Relaxed surfaces of Ti4MgN2 (Cmcm)

Miller indices refer to the conventional cell with roughly a = 3.1 Å, b = 10.6 Å, c = 11.0 Å. A slab's termination, or an adsorbate's site, needn't be the most stable one. Unless it was free, the lattice is the bulk crystal's, which may come from another functional.

A (130) slab (8 Mg, 16 N and 32 Ti atoms), relaxed in r2SCAN:
56
Lattice="7.0739 0 0 0 11.0189 0 0 0 23.2558" pbc="T T F"
Mg 2.094 2.755 6.812
Ti 4.13 1.035 7.726
Ti 4.13 4.475 7.726
Ti 6.5 2.755 7.766
N 6.107 0.675 7.928
N 6.107 4.834 7.928
N 3.259 6.186 8.269
N 3.259 10.343 8.269
Ti 1.202 0.104 8.36
Ti 1.202 5.406 8.36
Mg 0.342 8.264 8.538
Ti 3.014 8.264 8.556
Ti 5.251 6.587 8.705
Ti 5.251 9.942 8.705
Ti 1.43 2.755 9.765
Mg 4.073 2.755 9.755
Ti 6.188 1.081 9.965
Ti 6.188 4.429 9.965
N 1.159 0.656 10.268
N 1.159 4.854 10.268
Ti 3.257 0.007 10.497
Ti 3.257 5.503 10.497
N 5.331 6.182 10.709
N 5.331 10.346 10.709
Ti 4.965 8.264 10.888
Ti 0.233 6.64 11.024
Ti 0.233 9.889 11.024
Mg 2.353 8.264 11.141
Mg 6.201 2.755 12.113
Ti 1.248 1.13 12.23
Ti 1.248 4.379 12.23
Ti 3.59 2.755 12.367
N 3.223 0.673 12.545
N 3.223 4.837 12.545
Ti 5.298 5.516 12.757
Ti 5.298 11.012 12.757
N 0.321 6.165 12.987
N 0.321 10.363 12.987
Ti 2.366 6.59 13.289
Ti 2.366 9.938 13.289
Ti 0.051 8.264 13.489
Mg 4.482 8.264 13.499
Ti 3.303 1.077 14.549
Ti 3.303 4.432 14.549
Mg 1.138 2.755 14.717
Ti 5.54 2.755 14.698
Ti 0.278 5.613 14.895
Ti 0.278 10.915 14.895
N 5.296 0.676 14.985
N 5.296 4.833 14.985
N 2.448 6.185 15.326
N 2.448 10.343 15.326
Ti 4.425 6.544 15.528
Ti 2.055 8.264 15.488
Ti 4.425 9.984 15.528
Mg 6.46 8.264 16.443

A (130) slab with Cl added as an adsorbate (1 Cl, 8 Mg, 16 N and 32 Ti atoms, net moment 0.4 μB), relaxed in r2SCAN with the first 32 atoms held:
57
Lattice="7.0739 0 0 0 11.0189 0 0 0 23.2558" pbc="T T F"
Mg 2.094 2.755 5.562
Ti 4.13 1.035 6.476
Ti 6.5 2.755 6.516
Ti 4.13 4.475 6.476
N 6.107 0.675 6.678
N 6.107 4.834 6.678
N 3.259 6.186 7.019
N 3.259 10.343 7.019
Ti 1.202 0.104 7.11
Ti 1.202 5.406 7.11
Mg 0.342 8.264 7.288
Ti 3.014 8.264 7.306
Ti 5.251 6.587 7.455
Ti 5.251 9.942 7.455
Ti 1.43 2.755 8.515
Mg 4.073 2.755 8.505
Ti 6.188 1.081 8.715
Ti 6.188 4.429 8.715
N 1.159 0.656 9.018
N 1.159 4.854 9.018
Ti 3.257 0.007 9.247
Ti 3.257 5.503 9.247
N 5.331 6.182 9.459
N 5.331 10.346 9.459
Ti 4.965 8.264 9.638
Ti 0.233 6.64 9.774
Ti 0.233 9.889 9.774
Mg 2.353 8.264 9.891
Mg 6.201 2.755 10.863
Ti 1.248 1.13 10.98
Ti 1.248 4.379 10.98
Ti 3.59 2.755 11.117
N 3.221 0.669 11.299
N 3.221 4.841 11.299
Ti 5.3 5.516 11.506
Ti 5.301 11.013 11.506
N 0.321 6.169 11.742
N 0.321 10.359 11.742
Ti 2.361 6.596 12.038
Ti 2.361 9.932 12.038
Ti 0.025 8.264 12.236
Mg 4.469 8.264 12.241
Ti 3.311 1.08 13.295
Ti 3.311 4.429 13.295
Ti 5.551 2.755 13.44
Mg 1.151 2.755 13.487
N 5.291 0.681 13.719
N 5.291 4.828 13.719
Ti 0.27 5.611 13.655
Ti 0.27 10.917 13.655
N 2.477 6.171 14.037
N 2.477 10.358 14.037
Ti 4.471 6.546 14.29
Ti 2.144 8.264 14.264
Ti 4.471 9.982 14.29
Mg 6.618 8.264 15.162
Cl 4.015 8.264 16.125
